Relaxed surfaces of CsZnInAs2 (C2/m)

Miller indices refer to the conventional cell with roughly a = 15.6 Å, b = 4.2 Å, c = 8.5 Å, beta = 107.4°. A slab's termination, or an adsorbate's site, needn't be the most stable one. Unless it was free, the lattice is the bulk crystal's, which may come from another functional.

A (100) slab (16 As, 8 Cs, 8 In and 8 Zn atoms), relaxed in r2SCAN+rVV10:
40
Lattice="8.4797 0 0 0 8.6542 0 0 0 31.6385" pbc="T T F"
Cs 0 4.263 8.545
Cs 4.24 0.062 8.623
As 2.088 6.416 10.335
As 6.392 6.416 10.335
As 2.139 2.267 10.499
As 6.341 2.267 10.499
Zn 4.24 6.136 11.532
Zn 0 6.442 11.858
In 2.157 8.575 11.914
In 6.323 8.575 11.914
In 0 2.374 12.124
In 4.24 2.49 12.165
Zn 2.093 4.631 12.183
Zn 6.387 4.631 12.183
As 0 0.054 13.543
As 4.24 0.201 13.568
As 0 4.599 13.621
As 4.24 4.723 13.596
Cs 2.128 2.394 15.819
Cs 6.351 2.394 15.819
Cs 2.124 6.721 15.819
Cs 6.356 6.721 15.819
As 4.24 0.066 18.043
As 0 0.189 18.018
As 4.24 4.588 18.07
As 0 4.735 18.095
Zn 2.093 0.158 19.456
Zn 6.387 0.158 19.456
In 4.24 2.299 19.473
In 0 2.415 19.515
In 2.157 4.868 19.724
In 6.323 4.868 19.724
Zn 0 7.001 19.78
Zn 4.24 7.307 20.107
As 2.139 2.522 21.14
As 6.341 2.522 21.14
As 2.088 7.026 21.304
As 6.392 7.026 21.304
Cs 4.24 4.726 23.016
Cs 0 0.525 23.094

A (100) slab (8 As, 4 Cs, 4 In and 4 Zn atoms), relaxed in r2SCAN+rVV10 with the first 8 atoms held:
20
Lattice="4.2399 0 0 0 8.6542 0 0 0 29.4548" pbc="T T F"
Zn 0 6.384 11.787
In 2.12 8.599 11.892
In 0 2.449 12.118
Zn 2.12 4.665 12.222
As 0 0.128 13.54
As 0 4.646 13.636
Cs 2.12 2.394 15.819
Cs 2.12 6.721 15.819
Cs 0 4.351 8.459
Cs 0 0.073 8.589
As 2.12 6.431 10.334
As 2.12 2.326 10.441
As 0 0.146 17.802
As 0 4.662 17.942
Zn 2.12 0.17 19.323
In 0 2.326 19.374
In 2.12 4.805 19.678
Zn 0 7.073 19.699
As 2.12 2.37 21
As 2.12 7.04 21.117

A (201) slab (24 As, 12 Cs, 12 In and 12 Zn atoms), relaxed in r2SCAN+rVV10:
60
Lattice="8.4797 0 0 -2.1199 13.4266 0 0 0 31.1324" pbc="T T F"
Cs -0.006 0.571 8.242
As 2.135 3.378 8.773
As 6.343 3.383 8.771
Zn 2.112 6.087 9.157
Zn 6.366 6.085 9.155
As -0.001 7.001 9.917
As 4.239 7.019 9.858
In 0 4.312 10.124
In 4.238 4.343 10.132
Cs 2.127 9.92 10.699
Cs 6.351 9.864 10.793
As -0.014 12.873 11.137
In 2.151 2.128 11.212
In 6.327 2.132 11.212
As 4.258 12.888 11.167
Zn 4.219 0.207 12.317
Zn 0.028 0.278 12.383
As -0.001 3.063 12.573
As 4.238 3.122 12.576
Cs 2.113 6.295 13.161
Cs 6.36 6.296 13.169
Zn -0.015 12.382 13.649
As 4.226 9.362 13.717
As 0.014 9.501 13.692
Zn 4.256 12.659 13.694
As 2.105 13.246 14.839
In 6.313 10.515 14.927
In 2.171 10.595 14.909
As 6.378 13.179 14.912
Cs 2.106 2.732 15.553
Cs 6.373 2.757 15.579
As -0.018 5.737 16.221
In 4.189 8.321 16.224
In 0.047 8.401 16.205
As 4.255 5.669 16.293
Zn 2.104 6.257 17.438
As 6.346 9.415 17.44
As 2.134 9.554 17.416
Zn 6.375 6.534 17.484
Cs 0 12.619 17.963
Cs 4.247 12.621 17.972
As 0.001 2.426 18.559
As 4.241 2.367 18.556
Zn -0.028 5.211 18.749
Zn 4.261 5.282 18.815
In 2.153 3.357 19.921
In 6.329 3.361 19.92
As 2.102 6.027 19.966
As 6.374 6.042 19.996
Cs 0.009 9.052 20.34
Cs 4.233 8.996 20.434
In 4.242 1.146 21
In 0 1.177 21.009
As 6.361 11.915 21.215
As 2.121 11.897 21.274
Zn -0.006 12.831 21.977
Zn 4.248 12.829 21.976
As 2.137 2.106 22.361
As 6.345 2.111 22.36
Cs 0.006 4.918 22.89

A (310) slab (16 As, 8 Cs, 8 In and 8 Zn atoms), relaxed in r2SCAN+rVV10:
40
Lattice="8.6542 0 0 2.3943 9.9324 0 0 0 28.0567" pbc="T T F"
In 2.437 8.706 8.497
Zn 6.907 8.776 8.587
As 4.686 1.364 8.897
As 8.804 1.375 8.978
Cs 6.755 4.44 9.057
As 4.75 7.622 9.053
Cs 2.444 4.389 9.164
As 8.903 7.541 9.249
In 2.449 0.32 9.961
Zn 6.445 0.011 10.15
Zn 4.771 1.764 11.38
In 8.57 1.429 11.703
As 4.64 4.16 12.144
As 8.771 4.064 12.217
Cs 6.728 7.211 12.339
Cs 2.405 7.204 12.39
As 2.211 0.363 12.636
As 6.362 0.324 12.702
In 2.449 2.979 13.144
Zn 6.384 2.765 13.377
Zn 4.664 4.452 14.679
In 8.599 4.238 14.913
As 4.686 6.893 15.355
As 8.838 6.854 15.42
Cs 4.321 0.006 15.718
Cs 8.643 0.014 15.667
As 2.277 3.154 15.84
As 6.408 3.057 15.912
In 2.479 5.788 16.354
Zn 6.278 5.453 16.676
Zn 4.604 7.207 17.907
In 8.6 6.897 18.095
As 4.54 9.609 18.807
Cs 8.605 2.828 18.892
Cs 4.294 2.778 18.999
As 8.693 9.528 19.004
As 2.244 5.842 19.079
As 6.362 5.853 19.16
Zn 6.536 8.374 19.47
In 2.352 8.444 19.56

A (101) slab (16 As, 8 Cs, 8 In and 8 Zn atoms), relaxed in r2SCAN+rVV10:
40
Lattice="4.2399 0 0 0 20.3354 0 0 0 27.7899" pbc="T T F"
In 2.12 8.553 8.431
Zn 0 19.042 8.435
As 0 16.293 8.809
As 2.12 5.974 8.905
As 2.12 20.112 8.922
Cs 0 2.942 8.983
As 0 9.873 9.038
Cs 2.12 13.112 9.036
Zn 0 6.981 9.932
In 2.12 17.587 9.856
Zn 2.12 6.164 11.47
In 0 15.8 11.518
As 2.12 3.278 12.035
As 0 13.213 12.134
Cs 0 0.016 12.231
Cs 2.12 10.181 12.226
As 0 7.164 12.488
As 2.12 17.097 12.557
In 0 4.585 13.07
Zn 2.12 14.282 13.116
In 2.12 2.722 14.72
Zn 0 13.361 14.674
As 0 10.546 15.233
As 2.12 0.143 15.302
Cs 2.12 7.291 15.559
Cs 0 17.462 15.564
As 2.12 14.429 15.655
As 0 4.029 15.754
Zn 0 1.143 16.32
In 2.12 11.843 16.272
Zn 2.12 0.326 17.858
In 0 10.055 17.933
Cs 2.12 4.365 18.807
Cs 0 14.531 18.754
As 2.12 17.77 18.751
As 0 1.333 18.885
As 0 7.53 18.868
As 2.12 11.349 18.981
Zn 2.12 8.601 19.355
In 0 19.089 19.359
